Relaxed structures from a DFT study of an adlayer of CH3 on Rh(111)

They can include metastable forms and reference structures, such as a clean host or a free molecule. Learned potentials proposed many of the starting structures, and made any amorphous part.

A slab (CH3Rh64), relaxed in rev-vdW-DF2 with the first 32 atoms held:
68
Lattice="10.7803 0 0 -5.3901 9.336 0 0 0 22.5" pbc="T T F"
Rh 0 1.556 6
Rh 2.695 1.556 6
Rh 5.39 1.556 6
Rh 8.085 1.556 6
Rh -1.347 3.89 6
Rh 1.347 3.89 6
Rh 4.043 3.89 6
Rh 6.738 3.89 6
Rh -2.695 6.224 6
Rh 0 6.224 6
Rh 2.695 6.224 6
Rh 5.39 6.224 6
Rh -4.043 8.558 6
Rh -1.348 8.558 6
Rh 1.348 8.558 6
Rh 4.043 8.558 6
Rh 1.347 0.778 8.2
Rh 4.043 0.778 8.2
Rh 6.738 0.778 8.2
Rh 9.433 0.778 8.2
Rh 0 3.112 8.2
Rh 2.695 3.112 8.2
Rh 5.39 3.112 8.2
Rh 8.085 3.112 8.2
Rh -1.347 5.446 8.2
Rh 1.347 5.446 8.2
Rh 4.043 5.446 8.2
Rh 6.738 5.446 8.2
Rh -2.695 7.78 8.2
Rh 0 7.78 8.2
Rh 2.695 7.78 8.2
Rh 5.39 7.78 8.2
Rh 2.688 0.003 10.364
Rh 5.386 0.002 10.364
Rh 8.082 0.004 10.367
Rh 10.773 0.004 10.366
Rh 1.335 2.331 10.383
Rh 4.039 2.337 10.364
Rh 6.743 2.331 10.38
Rh 9.427 2.335 10.367
Rh -0.006 4.669 10.365
Rh 2.69 4.671 10.364
Rh 5.386 4.67 10.364
Rh 8.082 4.67 10.363
Rh -1.352 7.005 10.364
Rh 1.344 7.006 10.365
Rh 4.039 7.014 10.383
Rh 6.731 7.007 10.364
Rh 2.693 1.561 12.53
Rh 5.378 1.56 12.531
Rh -1.356 3.928 12.527
Rh 1.344 3.897 12.53
Rh 4.037 3.893 12.531
Rh 6.728 3.898 12.531
Rh -2.704 6.228 12.53
Rh -0.005 6.227 12.53
Rh 2.687 6.223 12.53
Rh 5.385 6.223 12.53
Rh -4.019 8.545 12.528
Rh 1.31 8.546 12.527
Rh -1.355 8.564 12.53
Rh 0.01 1.567 12.57
Rh 8.059 1.571 12.577
Rh 4.038 8.544 12.57
C 9.413 0.789 14.19
H -0.47 1.307 14.625
H 8.518 1.307 14.632
H 4.024 9.09 14.627

A slab (CH3Rh64), relaxed in rev-vdW-DF2 with the first 32 atoms held:
68
Lattice="10.7803 0 0 -5.3901 9.336 0 0 0 22.5" pbc="T T F"
Rh 0 1.556 6
Rh 2.695 1.556 6
Rh 5.39 1.556 6
Rh 8.085 1.556 6
Rh -1.347 3.89 6
Rh 1.347 3.89 6
Rh 4.043 3.89 6
Rh 6.738 3.89 6
Rh -2.695 6.224 6
Rh 0 6.224 6
Rh 2.695 6.224 6
Rh 5.39 6.224 6
Rh -4.043 8.558 6
Rh -1.348 8.558 6
Rh 1.348 8.558 6
Rh 4.043 8.558 6
Rh 1.347 0.778 8.2
Rh 4.043 0.778 8.2
Rh 6.738 0.778 8.2
Rh 9.433 0.778 8.2
Rh 0 3.112 8.2
Rh 2.695 3.112 8.2
Rh 5.39 3.112 8.2
Rh 8.085 3.112 8.2
Rh -1.347 5.446 8.2
Rh 1.347 5.446 8.2
Rh 4.043 5.446 8.2
Rh 6.738 5.446 8.2
Rh -2.695 7.78 8.2
Rh 0 7.78 8.2
Rh 2.695 7.78 8.2
Rh 5.39 7.78 8.2
Rh 10.775 0.003 10.364
Rh -1.35 2.342 10.367
Rh 1.339 2.342 10.367
Rh 4.037 2.337 10.365
Rh 6.733 2.337 10.365
Rh -2.696 4.673 10.363
Rh -0.005 4.683 10.38
Rh 2.686 4.673 10.364
Rh 5.385 4.672 10.365
Rh -4.042 7.005 10.367
Rh -1.344 7 10.38
Rh 1.332 6.999 10.379
Rh 4.032 7.005 10.367
Rh -2.697 9.334 10.367
Rh -0.005 9.334 10.363
Rh 2.687 9.334 10.367
Rh -0.008 1.558 12.532
Rh 2.687 1.561 12.531
Rh 5.383 1.563 12.53
Rh 8.079 1.559 12.534
Rh -1.361 3.888 12.528
Rh 1.346 3.886 12.528
Rh 4.037 3.893 12.531
Rh 6.728 3.892 12.53
Rh -2.715 6.228 12.53
Rh 2.698 6.227 12.529
Rh 5.382 6.229 12.531
Rh -4.055 8.565 12.533
Rh -1.361 8.573 12.53
Rh 1.342 8.57 12.528
Rh 4.037 8.564 12.532
Rh -0.007 6.227 12.649
C -0.055 6.254 14.735
H -0.159 5.218 15.09
H 0.889 6.689 15.093
H -0.908 6.86 15.07

A slab (CH3Rh64), relaxed in rev-vdW-DF2 with the first 32 atoms held:
68
Lattice="10.7803 0 0 -5.3901 9.336 0 0 0 22.5" pbc="T T F"
Rh 0 1.556 6
Rh 2.695 1.556 6
Rh 5.39 1.556 6
Rh 8.085 1.556 6
Rh -1.347 3.89 6
Rh 1.347 3.89 6
Rh 4.043 3.89 6
Rh 6.738 3.89 6
Rh -2.695 6.224 6
Rh 0 6.224 6
Rh 2.695 6.224 6
Rh 5.39 6.224 6
Rh -4.043 8.558 6
Rh -1.348 8.558 6
Rh 1.348 8.558 6
Rh 4.043 8.558 6
Rh 1.347 0.778 8.2
Rh 4.043 0.778 8.2
Rh 6.738 0.778 8.2
Rh 9.433 0.778 8.2
Rh 0 3.112 8.2
Rh 2.695 3.112 8.2
Rh 5.39 3.112 8.2
Rh 8.085 3.112 8.2
Rh -1.347 5.446 8.2
Rh 1.347 5.446 8.2
Rh 4.043 5.446 8.2
Rh 6.738 5.446 8.2
Rh -2.695 7.78 8.2
Rh 0 7.78 8.2
Rh 2.695 7.78 8.2
Rh 5.39 7.78 8.2
Rh 2.687 0.001 10.359
Rh 5.391 -0.001 10.358
Rh 8.088 0 10.373
Rh 10.769 0.001 10.375
Rh 1.34 2.338 10.364
Rh 4.038 2.341 10.359
Rh 6.734 2.338 10.367
Rh 9.428 2.336 10.364
Rh -0.004 4.671 10.364
Rh 2.689 4.677 10.375
Rh 5.387 4.677 10.371
Rh 8.08 4.671 10.363
Rh -1.353 7.004 10.367
Rh 1.349 6.999 10.373
Rh 4.038 7.005 10.356
Rh 6.728 7 10.371
Rh -0.007 1.566 12.53
Rh 2.689 1.56 12.526
Rh 5.382 1.56 12.527
Rh 8.079 1.565 12.531
Rh -1.356 3.895 12.531
Rh 1.335 3.892 12.53
Rh 4.038 3.865 12.52
Rh 6.735 3.893 12.531
Rh -2.699 6.225 12.531
Rh -0.011 6.225 12.53
Rh -4.023 8.575 12.52
Rh -1.355 8.563 12.527
Rh 1.313 8.578 12.523
Rh 2.684 6.229 12.586
Rh 5.387 6.226 12.592
Rh 4.033 8.565 12.587
C 4.05 6.997 14.215
H 3.152 6.479 14.649
H 4.048 8.035 14.648
H 4.945 6.482 14.661

A slab (CH3Rh64), relaxed in rev-vdW-DF2 with the first 32 atoms held:
68
Lattice="10.7803 0 0 -5.3901 9.336 0 0 0 22.5" pbc="T T F"
Rh 0 1.556 6
Rh 2.695 1.556 6
Rh 5.39 1.556 6
Rh 8.085 1.556 6
Rh -1.347 3.89 6
Rh 1.347 3.89 6
Rh 4.043 3.89 6
Rh 6.738 3.89 6
Rh -2.695 6.224 6
Rh 0 6.224 6
Rh 2.695 6.224 6
Rh 5.39 6.224 6
Rh -4.043 8.558 6
Rh -1.348 8.558 6
Rh 1.348 8.558 6
Rh 4.043 8.558 6
Rh 1.347 0.778 8.2
Rh 4.043 0.778 8.2
Rh 6.738 0.778 8.2
Rh 9.433 0.778 8.2
Rh 0 3.112 8.2
Rh 2.695 3.112 8.2
Rh 5.39 3.112 8.2
Rh 8.085 3.112 8.2
Rh -1.347 5.446 8.2
Rh 1.347 5.446 8.2
Rh 4.043 5.446 8.2
Rh 6.738 5.446 8.2
Rh -2.695 7.78 8.2
Rh 0 7.78 8.2
Rh 2.695 7.78 8.2
Rh 5.39 7.78 8.2
Rh 2.692 0.002 10.363
Rh 5.387 0.005 10.368
Rh 8.078 0.004 10.365
Rh 10.772 0.004 10.364
Rh 1.343 2.336 10.364
Rh 4.048 2.331 10.379
Rh 6.731 2.335 10.367
Rh 9.42 2.331 10.383
Rh -0.005 4.671 10.364
Rh 2.691 4.67 10.364
Rh 5.387 4.67 10.364
Rh 8.079 4.669 10.365
Rh -1.351 7.006 10.365
Rh 1.344 7.015 10.384
Rh 4.036 7.007 10.364
Rh 6.733 7.005 10.364
Rh -0.001 1.561 12.531
Rh 2.684 1.56 12.531
Rh -1.35 3.897 12.529
Rh 1.342 3.893 12.531
Rh 4.034 3.898 12.53
Rh 6.73 3.928 12.527
Rh -2.7 6.227 12.53
Rh -0.007 6.223 12.53
Rh 2.691 6.223 12.531
Rh 5.382 6.227 12.53
Rh -1.384 8.546 12.527
Rh 4.066 8.544 12.528
Rh -4.049 8.564 12.529
Rh 5.366 1.57 12.578
Rh 8.095 1.567 12.57
Rh 1.343 8.544 12.57
C 6.717 0.791 14.191
H 5.825 1.306 14.641
H 7.617 1.309 14.622
H 1.331 9.089 14.622

A slab (C3H9Rh64), relaxed in rev-vdW-DF2 with the first 32 atoms held:
76
Lattice="10.7803 0 0 -5.3901 9.336 0 0 0 22.5" pbc="T T F"
Rh 0 1.556 6
Rh 2.695 1.556 6
Rh 5.39 1.556 6
Rh 8.085 1.556 6
Rh -1.347 3.89 6
Rh 1.347 3.89 6
Rh 4.043 3.89 6
Rh 6.738 3.89 6
Rh -2.695 6.224 6
Rh 0 6.224 6
Rh 2.695 6.224 6
Rh 5.39 6.224 6
Rh -4.043 8.558 6
Rh -1.348 8.558 6
Rh 1.348 8.558 6
Rh 4.043 8.558 6
Rh 1.347 0.778 8.2
Rh 4.043 0.778 8.2
Rh 6.738 0.778 8.2
Rh 9.433 0.778 8.2
Rh 0 3.112 8.2
Rh 2.695 3.112 8.2
Rh 5.39 3.112 8.2
Rh 8.085 3.112 8.2
Rh -1.347 5.446 8.2
Rh 1.347 5.446 8.2
Rh 4.043 5.446 8.2
Rh 6.738 5.446 8.2
Rh -2.695 7.78 8.2
Rh 0 7.78 8.2
Rh 2.695 7.78 8.2
Rh 5.39 7.78 8.2
Rh 8.084 0.002 10.362
Rh -1.347 2.339 10.368
Rh 1.343 2.344 10.372
Rh 4.031 2.334 10.361
Rh 6.733 2.344 10.361
Rh -2.698 4.688 10.381
Rh 0 4.668 10.375
Rh 2.68 4.666 10.374
Rh 5.386 4.679 10.364
Rh -4.041 7.009 10.391
Rh -1.365 6.996 10.379
Rh 1.336 7.001 10.361
Rh 4.044 7.001 10.364
Rh -5.381 9.333 10.381
Rh -2.713 9.332 10.377
Rh -0.015 9.334 10.366
Rh -0.026 1.566 12.522
Rh 2.705 1.567 12.517
Rh 5.388 1.56 12.53
Rh 8.066 1.558 12.528
Rh -1.366 3.887 12.522
Rh 4.039 3.894 12.527
Rh 6.717 3.887 12.525
Rh 0.001 6.24 12.522
Rh 2.685 6.231 12.522
Rh 5.371 6.227 12.525
Rh -1.348 8.569 12.528
Rh 1.339 8.567 12.528
Rh 4.011 8.558 12.529
Rh -2.696 6.221 12.649
Rh -4.062 8.584 12.642
Rh 1.339 3.894 12.652
C 1.249 3.886 14.736
C -2.572 6.017 14.722
C -4.3 8.967 14.683
H 0.489 0.53 14.898
H -1.969 5.137 14.996
H 2.111 3.315 15.112
H 0.31 3.417 15.065
H 1.297 4.925 15.094
H 7.187 5.903 15.114
H -2.104 6.928 15.121
H 5.984 8.086 15.116
H -3.291 9.092 15.104

A slab (C3H9Rh64), relaxed in rev-vdW-DF2 with the first 32 atoms held:
76
Lattice="10.7803 0 0 -5.3901 9.336 0 0 0 22.5" pbc="T T F"
Rh 0 1.556 6
Rh 2.695 1.556 6
Rh 5.39 1.556 6
Rh 8.085 1.556 6
Rh -1.347 3.89 6
Rh 1.347 3.89 6
Rh 4.043 3.89 6
Rh 6.738 3.89 6
Rh -2.695 6.224 6
Rh 0 6.224 6
Rh 2.695 6.224 6
Rh 5.39 6.224 6
Rh -4.043 8.558 6
Rh -1.348 8.558 6
Rh 1.348 8.558 6
Rh 4.043 8.558 6
Rh 1.347 0.778 8.2
Rh 4.043 0.778 8.2
Rh 6.738 0.778 8.2
Rh 9.433 0.778 8.2
Rh 0 3.112 8.2
Rh 2.695 3.112 8.2
Rh 5.39 3.112 8.2
Rh 8.085 3.112 8.2
Rh -1.347 5.446 8.2
Rh 1.347 5.446 8.2
Rh 4.043 5.446 8.2
Rh 6.738 5.446 8.2
Rh -2.695 7.78 8.2
Rh 0 7.78 8.2
Rh 2.695 7.78 8.2
Rh 5.39 7.78 8.2
Rh 2.694 0.002 10.361
Rh 5.385 0.001 10.361
Rh 8.08 0.002 10.357
Rh -1.349 2.345 10.376
Rh 1.355 2.333 10.374
Rh 4.04 2.343 10.381
Rh 6.725 2.333 10.377
Rh -0.003 4.668 10.359
Rh 2.692 4.672 10.361
Rh 5.385 4.67 10.361
Rh 8.08 4.669 10.361
Rh -1.35 7.009 10.38
Rh 1.345 6.994 10.393
Rh 4.04 7.002 10.361
Rh 6.739 6.993 10.392
Rh 5.388 9.334 10.358
Rh -0.008 1.556 12.526
Rh 8.082 1.556 12.525
Rh 1.339 3.867 12.521
Rh 6.735 3.865 12.519
Rh -4.078 8.556 12.523
Rh 1.371 8.555 12.524
Rh 4.036 8.597 12.523
Rh 2.668 1.569 12.571
Rh 5.405 1.564 12.567
Rh -1.35 3.875 12.566
Rh 4.038 3.911 12.559
Rh -2.715 6.235 12.571
Rh 0.005 6.232 12.567
Rh 2.673 6.24 12.573
Rh 5.397 6.238 12.568
Rh -1.353 8.576 12.558
C 4.026 0.788 14.197
C -1.369 5.444 14.201
C 4.025 5.473 14.2
H 3.128 1.305 14.631
H 4.924 1.305 14.629
H -1.37 4.406 14.63
H 4.026 4.443 14.644
H -2.268 5.958 14.633
H -0.474 5.961 14.637
H 3.13 5.997 14.631
H 4.921 5.998 14.627
H -1.365 9.09 14.635

A slab (C3H9Rh64), relaxed in rev-vdW-DF2 with the first 32 atoms held:
76
Lattice="10.7803 0 0 -5.3901 9.336 0 0 0 22.5" pbc="T T F"
Rh 0 1.556 6
Rh 2.695 1.556 6
Rh 5.39 1.556 6
Rh 8.085 1.556 6
Rh -1.347 3.89 6
Rh 1.347 3.89 6
Rh 4.043 3.89 6
Rh 6.738 3.89 6
Rh -2.695 6.224 6
Rh 0 6.224 6
Rh 2.695 6.224 6
Rh 5.39 6.224 6
Rh -4.043 8.558 6
Rh -1.348 8.558 6
Rh 1.348 8.558 6
Rh 4.043 8.558 6
Rh 1.347 0.778 8.2
Rh 4.043 0.778 8.2
Rh 6.738 0.778 8.2
Rh 9.433 0.778 8.2
Rh 0 3.112 8.2
Rh 2.695 3.112 8.2
Rh 5.39 3.112 8.2
Rh 8.085 3.112 8.2
Rh -1.347 5.446 8.2
Rh 1.347 5.446 8.2
Rh 4.043 5.446 8.2
Rh 6.738 5.446 8.2
Rh -2.695 7.78 8.2
Rh 0 7.78 8.2
Rh 2.695 7.78 8.2
Rh 5.39 7.78 8.2
Rh 0.005 0.007 10.367
Rh 2.699 0.003 10.378
Rh 8.076 0.003 10.363
Rh -1.346 2.349 10.377
Rh 1.346 2.345 10.377
Rh 4.037 2.334 10.355
Rh 6.732 2.335 10.362
Rh -2.689 4.677 10.364
Rh 0.001 4.671 10.381
Rh 2.679 4.666 10.374
Rh 5.382 4.671 10.361
Rh -4.031 7.001 10.374
Rh -1.35 7.011 10.382
Rh 1.332 6.997 10.38
Rh 4.036 7 10.364
Rh -0.014 9.331 10.375
Rh -0.016 1.552 12.525
Rh 2.685 1.56 12.517
Rh 5.397 1.567 12.516
Rh 8.08 1.555 12.526
Rh 4.051 3.901 12.519
Rh 6.707 3.882 12.523
Rh 2.698 6.237 12.525
Rh 5.381 6.23 12.527
Rh -4.065 8.562 12.528
Rh 1.356 8.566 12.526
Rh 4.038 8.561 12.532
Rh -1.357 3.876 12.565
Rh -2.721 6.239 12.57
Rh 0.009 6.237 12.564
Rh 1.378 3.876 12.652
Rh -1.354 8.604 12.65
C -1.402 5.439 14.195
H -1.401 4.4 14.621
H -2.299 5.946 14.639
H -0.507 5.955 14.629
C 1.567 3.765 14.727
C -1.395 8.847 14.723
H 4.007 0.575 15
H 2.494 3.245 15.01
H 0.701 3.213 15.122
H 1.589 4.791 15.125
H -2.311 8.377 15.11
H -0.5 8.354 15.133

A slab (C3H9Rh64), relaxed in rev-vdW-DF2 with the first 32 atoms held:
76
Lattice="10.7803 0 0 -5.3901 9.336 0 0 0 22.5" pbc="T T F"
Rh 0 1.556 6
Rh 2.695 1.556 6
Rh 5.39 1.556 6
Rh 8.085 1.556 6
Rh -1.347 3.89 6
Rh 1.347 3.89 6
Rh 4.043 3.89 6
Rh 6.738 3.89 6
Rh -2.695 6.224 6
Rh 0 6.224 6
Rh 2.695 6.224 6
Rh 5.39 6.224 6
Rh -4.043 8.558 6
Rh -1.348 8.558 6
Rh 1.348 8.558 6
Rh 4.043 8.558 6
Rh 1.347 0.778 8.2
Rh 4.043 0.778 8.2
Rh 6.738 0.778 8.2
Rh 9.433 0.778 8.2
Rh 0 3.112 8.2
Rh 2.695 3.112 8.2
Rh 5.39 3.112 8.2
Rh 8.085 3.112 8.2
Rh -1.347 5.446 8.2
Rh 1.347 5.446 8.2
Rh 4.043 5.446 8.2
Rh 6.738 5.446 8.2
Rh -2.695 7.78 8.2
Rh 0 7.78 8.2
Rh 2.695 7.78 8.2
Rh 5.39 7.78 8.2
Rh 2.693 0.001 10.363
Rh 5.385 0.003 10.361
Rh 8.079 0 10.358
Rh 10.778 0.001 10.356
Rh -1.351 2.34 10.358
Rh 1.356 2.34 10.392
Rh 4.039 2.338 10.362
Rh 6.727 2.34 10.395
Rh -0.004 4.671 10.362
Rh 2.691 4.67 10.359
Rh 5.385 4.67 10.362
Rh 8.08 4.671 10.361
Rh -1.347 7.002 10.409
Rh 1.343 7.004 10.362
Rh 4.042 6.992 10.393
Rh 6.736 7.004 10.363
Rh -0.014 1.556 12.526
Rh 8.087 1.555 12.525
Rh -1.352 3.858 12.521
Rh 4.035 3.894 12.515
Rh -4.081 8.58 12.52
Rh 1.373 8.578 12.521
Rh 4.035 8.57 12.526
Rh 2.674 1.565 12.573
Rh 5.399 1.563 12.568
Rh 1.34 3.882 12.567
Rh 6.736 3.879 12.568
Rh -2.693 6.232 12.567
Rh -0.018 6.234 12.572
Rh 2.698 6.235 12.567
Rh 5.371 6.238 12.573
Rh -1.353 8.552 12.567
C 4.025 0.788 14.203
C 1.326 5.459 14.208
C 6.721 5.456 14.203
H 3.13 1.302 14.641
H 4.924 1.302 14.634
H 1.322 4.424 14.641
H 6.724 4.42 14.635
H -3.161 5.974 14.633
H 0.428 5.977 14.639
H 2.219 5.98 14.641
H 5.827 5.975 14.64
H -1.364 9.086 14.632

A slab (C6H18Rh64), relaxed in rev-vdW-DF2 with the first 32 atoms held:
88
Lattice="10.7803 0 0 -5.3901 9.336 0 0 0 22.5" pbc="T T F"
Rh 0 1.556 6
Rh 2.695 1.556 6
Rh 5.39 1.556 6
Rh 8.085 1.556 6
Rh -1.347 3.89 6
Rh 1.347 3.89 6
Rh 4.043 3.89 6
Rh 6.738 3.89 6
Rh -2.695 6.224 6
Rh 0 6.224 6
Rh 2.695 6.224 6
Rh 5.39 6.224 6
Rh -4.043 8.558 6
Rh -1.348 8.558 6
Rh 1.348 8.558 6
Rh 4.043 8.558 6
Rh 1.347 0.778 8.2
Rh 4.043 0.778 8.2
Rh 6.738 0.778 8.2
Rh 9.433 0.778 8.2
Rh 0 3.112 8.2
Rh 2.695 3.112 8.2
Rh 5.39 3.112 8.2
Rh 8.085 3.112 8.2
Rh -1.347 5.446 8.2
Rh 1.347 5.446 8.2
Rh 4.043 5.446 8.2
Rh 6.738 5.446 8.2
Rh -2.695 7.78 8.2
Rh 0 7.78 8.2
Rh 2.695 7.78 8.2
Rh 5.39 7.78 8.2
Rh 2.695 0.014 10.376
Rh 5.391 0.001 10.376
Rh 10.764 0.001 10.376
Rh -1.353 2.344 10.374
Rh 1.349 2.332 10.37
Rh 4.033 2.338 10.386
Rh 6.734 2.336 10.357
Rh -2.697 4.676 10.387
Rh -0.009 4.666 10.376
Rh 2.694 4.67 10.375
Rh 5.379 4.666 10.374
Rh -1.361 7.002 10.369
Rh 1.341 7.008 10.373
Rh 4.04 7.014 10.369
Rh 6.739 6.997 10.378
Rh 2.691 9.334 10.386
Rh -0.02 1.556 12.511
Rh 5.382 1.578 12.518
Rh 8.06 1.56 12.512
Rh 1.343 3.904 12.517
Rh 6.737 3.89 12.514
Rh -0.011 6.219 12.512
Rh 2.672 6.238 12.513
Rh 5.382 6.226 12.516
Rh -4.055 8.567 12.507
Rh -1.362 8.57 12.513
Rh 2.675 1.564 12.646
Rh 4.042 3.917 12.642
Rh -2.705 6.24 12.649
Rh -1.344 3.876 12.652
Rh 1.31 8.563 12.65
Rh 4.037 8.556 12.651
C 2.522 1.419 14.723
C -1.158 3.508 14.701
C 4.247 4.327 14.682
C -2.843 6.441 14.722
C 0.779 8.61 14.672
C 4.182 8.558 14.732
H -0.595 2.586 14.924
H 4.799 5.259 14.893
H -0.309 8.624 14.863
H 1.943 0.53 15.016
H -3.365 7.368 15.006
H 5.236 8.491 15.042
H 6.621 0.178 15.107
H 9.132 0.156 15.112
H 3.543 1.346 15.127
H 2.03 2.323 15.107
H 8.607 3.425 15.118
H 4.79 3.477 15.124
H -0.633 4.371 15.137
H 3.236 4.402 15.109
H 7.387 5.573 15.114
H -1.821 6.455 15.129
H 1.21 7.705 15.127
H 3.626 7.694 15.122

A slab (C6H18Rh64), relaxed in rev-vdW-DF2 with the first 32 atoms held:
88
Lattice="10.7803 0 0 -5.3901 9.336 0 0 0 22.5" pbc="T T F"
Rh 0 1.556 6
Rh 2.695 1.556 6
Rh 5.39 1.556 6
Rh 8.085 1.556 6
Rh -1.347 3.89 6
Rh 1.347 3.89 6
Rh 4.043 3.89 6
Rh 6.738 3.89 6
Rh -2.695 6.224 6
Rh 0 6.224 6
Rh 2.695 6.224 6
Rh 5.39 6.224 6
Rh -4.043 8.558 6
Rh -1.348 8.558 6
Rh 1.348 8.558 6
Rh 4.043 8.558 6
Rh 1.347 0.778 8.2
Rh 4.043 0.778 8.2
Rh 6.738 0.778 8.2
Rh 9.433 0.778 8.2
Rh 0 3.112 8.2
Rh 2.695 3.112 8.2
Rh 5.39 3.112 8.2
Rh 8.085 3.112 8.2
Rh -1.347 5.446 8.2
Rh 1.347 5.446 8.2
Rh 4.043 5.446 8.2
Rh 6.738 5.446 8.2
Rh -2.695 7.78 8.2
Rh 0 7.78 8.2
Rh 2.695 7.78 8.2
Rh 5.39 7.78 8.2
Rh 2.685 0.002 10.357
Rh 5.39 0 10.359
Rh 8.088 0.005 10.383
Rh -1.349 2.338 10.35
Rh 1.348 2.34 10.384
Rh 4.034 2.346 10.374
Rh 6.732 2.335 10.375
Rh -2.696 4.682 10.376
Rh -0.005 4.663 10.387
Rh 2.684 4.669 10.377
Rh 5.389 4.672 10.369
Rh -1.353 7 10.386
Rh 1.354 6.997 10.372
Rh 4.041 7.012 10.377
Rh 6.734 6.999 10.384
Rh 5.381 9.333 10.371
Rh 0.012 1.549 12.503
Rh 8.074 1.547 12.547
Rh -1.353 3.905 12.548
Rh 4.036 3.902 12.548
Rh 6.736 3.89 12.547
Rh -0.006 6.235 12.519
Rh 5.391 6.238 12.547
Rh 1.358 8.548 12.519
Rh -4.073 8.561 12.509
Rh -1.342 8.55 12.542
Rh 2.676 1.564 12.562
Rh 5.373 1.551 12.554
Rh 2.671 6.237 12.564
Rh -2.705 6.267 12.649
Rh 1.309 3.882 12.654
Rh 4.038 8.602 12.663
C 4.029 0.776 14.206
C 8.042 3.095 14.206
C 4.043 5.454 14.201
H 3.116 1.264 14.639
H 4.91 1.308 14.65
H 8.049 2.058 14.629
H -1.861 3.631 14.643
H 7.134 3.589 14.638
H 4.06 4.415 14.624
H 3.146 5.955 14.647
H 4.935 5.976 14.627
H -1.335 9.073 14.626
C 1.113 3.765 14.731
C -2.781 6.495 14.725
C 4.124 8.807 14.739
H 9.76 0.503 15.034
H 0.439 2.945 15.025
H -3.165 7.487 15.011
H 0.718 4.721 15.108
H -1.76 6.369 15.119
H 4.907 8.139 15.126
H 2.106 3.578 15.167
H 7.34 5.724 15.151
H 3.144 8.527 15.156

A slab (C6H18Rh64), relaxed in rev-vdW-DF2 with the first 32 atoms held:
88
Lattice="10.7803 0 0 -5.3901 9.336 0 0 0 22.5" pbc="T T F"
Rh 0 1.556 6
Rh 2.695 1.556 6
Rh 5.39 1.556 6
Rh 8.085 1.556 6
Rh -1.347 3.89 6
Rh 1.347 3.89 6
Rh 4.043 3.89 6
Rh 6.738 3.89 6
Rh -2.695 6.224 6
Rh 0 6.224 6
Rh 2.695 6.224 6
Rh 5.39 6.224 6
Rh -4.043 8.558 6
Rh -1.348 8.558 6
Rh 1.348 8.558 6
Rh 4.043 8.558 6
Rh 1.347 0.778 8.2
Rh 4.043 0.778 8.2
Rh 6.738 0.778 8.2
Rh 9.433 0.778 8.2
Rh 0 3.112 8.2
Rh 2.695 3.112 8.2
Rh 5.39 3.112 8.2
Rh 8.085 3.112 8.2
Rh -1.347 5.446 8.2
Rh 1.347 5.446 8.2
Rh 4.043 5.446 8.2
Rh 6.738 5.446 8.2
Rh -2.695 7.78 8.2
Rh 0 7.78 8.2
Rh 2.695 7.78 8.2
Rh 5.39 7.78 8.2
Rh -0.005 0.011 10.367
Rh 2.691 0.012 10.373
Rh 5.392 0.007 10.368
Rh -1.341 2.332 10.373
Rh 1.344 2.334 10.402
Rh 4.03 2.338 10.374
Rh 6.731 2.35 10.373
Rh -0.002 4.667 10.362
Rh 2.694 4.669 10.36
Rh 5.388 4.675 10.388
Rh 8.07 4.663 10.371
Rh -1.35 7.001 10.376
Rh 1.345 7.015 10.378
Rh 4.043 6.997 10.392
Rh 6.725 7.003 10.373
Rh 2.685 9.334 10.37
Rh 5.375 1.574 12.506
Rh 8.073 1.569 12.499
Rh -1.376 3.897 12.514
Rh 4.049 3.895 12.513
Rh -2.703 6.232 12.521
Rh -4.042 8.564 12.512
Rh -1.362 8.552 12.517
Rh 4.027 8.565 12.505
Rh -0.027 1.552 12.643
Rh 2.705 1.554 12.646
Rh 1.336 3.881 12.552
Rh -0.027 6.243 12.565
Rh 2.683 6.233 12.556
Rh 5.377 6.253 12.649
Rh 6.739 3.897 12.657
Rh 1.33 8.606 12.652
C 1.306 5.455 14.204
H 1.311 4.412 14.615
H 0.402 5.953 14.644
C -0.372 1.506 14.704
C 3.036 1.533 14.71
C 6.846 3.698 14.731
H 2.189 5.974 14.652
C 5.186 6.622 14.699
C 1.265 8.842 14.724
H 9.365 1.253 14.95
H 4.556 7.497 14.929
H 6.652 0.569 15.012
H 4.104 1.635 14.959
H 7.512 2.869 15.014
H 2.662 0.575 15.102
H 0.299 0.748 15.133
H -0.137 2.499 15.119
H 5.832 3.509 15.116
H 7.236 4.639 15.142
H 6.198 6.792 15.098
H 0.351 8.364 15.108
H 2.157 8.354 15.147
H 2.474 2.368 15.156
H 4.747 5.72 15.153
